Relaxed point defects in Y2Ni3Si6 (P-3m1)

Each is one defect in a periodic cell, named by the atoms that it adds and removes. Nearby atoms may have rearranged, and its site needn't be the most stable one. Unless it was free, the lattice is the bulk crystal's, which may come from another functional.

Ga in place of one Y atom (GaNi21Si42Y13), relaxed in r2SCAN:
77
Lattice="-7.6805 -6.6515 0 9.6006 -3.3258 0 0 0 13.3112" pbc="T T T"
Ni 1.923 -3.328 -0.001
Ni 5.763 -3.324 0.014
Si -1.926 -7.753 0.664
Si 1.964 -7.782 0.661
Si -3.874 -4.453 0.658
Si 0.004 -4.433 0.677
Si 3.843 -4.443 0.664
Si 7.693 -4.428 0.664
Si 1.924 -1.06 0.661
Ga -5.752 -5.535 2.509
Y 0.018 -8.865 2.592
Y 1.935 -5.559 2.594
Y 5.758 -5.555 2.591
Y -1.937 -5.543 2.593
Y 0.012 -2.197 2.594
Y 3.834 -2.203 2.591
Si -0.001 -6.65 4.445
Si 3.845 -6.726 4.408
Si -7.609 -6.609 4.403
Si -3.903 -6.613 4.407
Si -1.916 -3.321 4.445
Si 1.925 -3.328 4.445
Si 5.763 -3.324 4.44
Ni 0.002 -4.433 5.147
Ni -1.919 -7.759 5.156
Ni 1.902 -7.746 5.189
Ni -3.817 -4.421 5.189
Ni 3.844 -4.435 5.157
Ni 7.685 -4.431 5.156
Ni 1.923 -1.132 5.189
Si 0.003 -8.873 5.869
Si -5.758 -5.542 5.855
Si -1.919 -5.549 5.867
Si 1.929 -5.539 5.867
Si 5.759 -5.538 5.869
Si -0.002 -2.21 5.866
Si 3.849 -2.214 5.87
Si 0.003 -4.432 7.447
Si -1.915 -7.761 7.454
Si 1.918 -7.757 7.471
Si -3.834 -4.429 7.471
Si 3.844 -4.43 7.455
Si 7.681 -4.433 7.454
Si 1.926 -1.111 7.471
Ni -0.001 -8.871 8.185
Ni -5.757 -5.541 8.166
Ni -1.911 -5.542 8.181
Ni 1.922 -5.536 8.182
Ni 5.762 -5.535 8.185
Ni 0 -2.219 8.181
Ni 3.85 -2.217 8.186
Si -7.675 -6.651 8.875
Si 0.003 -6.652 8.882
Si 3.842 -6.651 8.875
Si -3.837 -6.648 8.875
Si -1.919 -3.323 8.881
Si 1.925 -3.323 8.882
Si 5.764 -3.324 8.894
Y -1.925 -7.757 10.729
Y 1.921 -7.758 10.729
Y -3.836 -4.43 10.729
Y 0.002 -4.432 10.723
Y 3.846 -4.441 10.729
Y 7.689 -4.427 10.73
Y 1.926 -1.109 10.73
Si -5.758 -5.541 12.619
Si -1.912 -5.532 12.649
Si 1.912 -5.542 12.649
Si 0.009 -2.225 12.649
Si -0.006 -8.859 12.652
Si 5.774 -5.537 12.653
Si 3.841 -2.225 12.654
Ni -3.827 -6.655 13.225
Ni 3.845 -6.638 13.225
Ni 9.592 -3.33 13.221
Ni -0.001 -6.648 13.31
Ni -1.913 -3.322 13.31

Ga in place of one Ni atom (GaNi20Si42Y14), relaxed in r2SCAN:
77
Lattice="-7.6805 -6.6515 0 9.6006 -3.3258 0 0 0 13.3112" pbc="T T T"
Ni 3.839 -6.651 0.005
Ga -7.677 -6.65 -0.001
Ni 1.924 -3.319 0.006
Ni 5.768 -3.327 0.004
Si -1.934 -7.749 0.691
Si 1.922 -7.626 0.734
Si 0.004 -4.452 0.691
Si 7.57 -4.5 0.734
Si -3.82 -4.422 0.691
Si 3.844 -4.432 0.677
Si 2.039 -1.172 0.734
Y 0.004 -8.865 2.569
Y 5.716 -5.572 2.627
Y -5.756 -5.542 2.569
Y -1.917 -5.541 2.587
Y 1.92 -5.484 2.627
Y 0.001 -2.215 2.569
Y 3.894 -2.241 2.627
Si 0.002 -6.65 4.434
Si 3.83 -6.657 4.448
Si -7.677 -6.65 4.426
Si -3.837 -6.648 4.435
Si -1.916 -3.325 4.434
Si 1.924 -3.309 4.448
Si 5.776 -3.332 4.448
Ni -1.915 -7.762 5.147
Ni 1.918 -7.762 5.148
Ni -3.841 -4.433 5.147
Ni 0.005 -4.429 5.147
Ni 7.689 -4.436 5.148
Ni 1.923 -1.1 5.148
Ni 3.844 -4.433 5.157
Si 0.005 -8.87 5.862
Si -5.761 -5.541 5.862
Si -1.917 -5.541 5.859
Si 1.92 -5.542 5.867
Si 5.766 -5.543 5.867
Si 0.005 -2.212 5.862
Si 3.844 -2.212 5.867
Si -1.918 -7.762 7.447
Si -3.84 -4.43 7.447
Si 0.006 -4.431 7.446
Si 1.921 -7.761 7.451
Si 3.843 -4.433 7.454
Si 7.688 -4.433 7.451
Si 1.922 -1.103 7.451
Ni 0.003 -8.873 8.165
Ni -5.763 -5.538 8.165
Ni -1.917 -5.541 8.157
Ni 1.922 -5.545 8.166
Ni 5.768 -5.541 8.166
Ni 0.009 -2.212 8.165
Ni 3.841 -2.212 8.167
Si 0.002 -6.665 8.866
Si -7.677 -6.65 8.888
Si -3.85 -6.641 8.866
Si 3.842 -6.649 8.879
Si -1.903 -3.317 8.866
Si 1.925 -3.323 8.879
Si 5.763 -3.326 8.879
Y 1.925 -7.758 10.745
Y -1.968 -7.733 10.686
Y 0.007 -4.489 10.686
Y -3.789 -4.401 10.686
Y 3.844 -4.433 10.727
Y 7.682 -4.431 10.745
Y 1.922 -1.108 10.745
Si -0.112 -8.801 12.579
Si 5.746 -5.552 12.622
Si -5.642 -5.474 12.58
Si -1.917 -5.541 12.636
Si 1.923 -5.521 12.623
Si 0.004 -2.349 12.58
Si 3.861 -2.225 12.622
Ni 0.002 -6.654 13.309
Ni -3.84 -6.647 13.308
Ni -1.913 -3.323 13.309

Ga in place of one Si atom (GaNi21Si41Y14), relaxed in r2SCAN:
77
Lattice="-7.6805 -6.6515 0 9.6006 -3.3258 0 0 0 13.3112" pbc="T T T"
Ni -7.676 -6.651 0.002
Ni 0.004 -6.65 -0.001
Ni -3.836 -6.648 0
Ni 3.842 -6.649 0
Ni -1.918 -3.324 0.001
Ni 1.924 -3.323 0
Ni 5.764 -3.324 0
Si -1.916 -7.758 0.66
Si 1.923 -7.76 0.662
Si -3.839 -4.432 0.662
Si 0.003 -4.433 0.661
Si 3.843 -4.432 0.661
Si 7.684 -4.433 0.661
Si 1.925 -1.106 0.662
Y 0.001 -8.866 2.589
Y -5.757 -5.541 2.601
Y -1.922 -5.536 2.585
Y 1.922 -5.548 2.585
Y 5.766 -5.539 2.588
Y 0.01 -2.213 2.586
Y 3.845 -2.218 2.589
Si 1.924 -9.971 4.437
Si -3.84 -6.651 4.436
Si 3.847 -6.651 4.436
Si -0.019 -6.641 4.432
Si -1.898 -3.308 4.432
Si 1.928 -3.347 4.432
Si 5.764 -3.324 4.44
Ni -1.929 -7.763 5.143
Ni 1.87 -7.722 5.124
Ni -3.778 -4.403 5.124
Ni 0.004 -4.432 5.143
Ni 3.855 -4.441 5.143
Ni 7.687 -4.418 5.143
Ni 1.92 -1.171 5.124
Si -0.001 -8.858 5.857
Ga -5.757 -5.541 5.884
Si -1.913 -5.544 5.856
Si 1.926 -5.536 5.856
Si 5.774 -5.54 5.857
Si -0.001 -2.216 5.856
Si 3.839 -2.224 5.857
Si -1.919 -7.76 7.446
Si 0.003 -4.433 7.445
Si 3.845 -4.434 7.446
Si 7.683 -4.431 7.446
Si 1.929 -7.761 7.452
Si -3.844 -4.438 7.452
Si 1.921 -1.1 7.452
Ni 0.001 -8.868 8.166
Ni -1.915 -5.545 8.165
Ni 1.924 -5.537 8.165
Ni 5.763 -5.54 8.166
Ni -0.002 -2.217 8.165
Ni 3.844 -2.217 8.166
Ni -5.758 -5.542 8.275
Si -3.831 -6.654 8.886
Si 0.007 -6.651 8.871
Si 3.844 -6.643 8.886
Si -1.921 -3.328 8.871
Si 1.921 -3.32 8.871
Si 5.763 -3.324 8.874
Si 9.596 -3.327 8.886
Y -1.91 -7.76 10.728
Y 1.924 -7.758 10.729
Y -3.838 -4.434 10.729
Y 0.003 -4.433 10.723
Y 3.842 -4.426 10.728
Y 7.679 -4.438 10.728
Y 1.923 -1.106 10.729
Si 0.004 -8.869 12.653
Si -5.757 -5.541 12.657
Si -1.916 -5.541 12.652
Si 1.923 -5.54 12.652
Si 5.762 -5.541 12.653
Si 0.003 -2.216 12.652
Si 3.844 -2.214 12.653
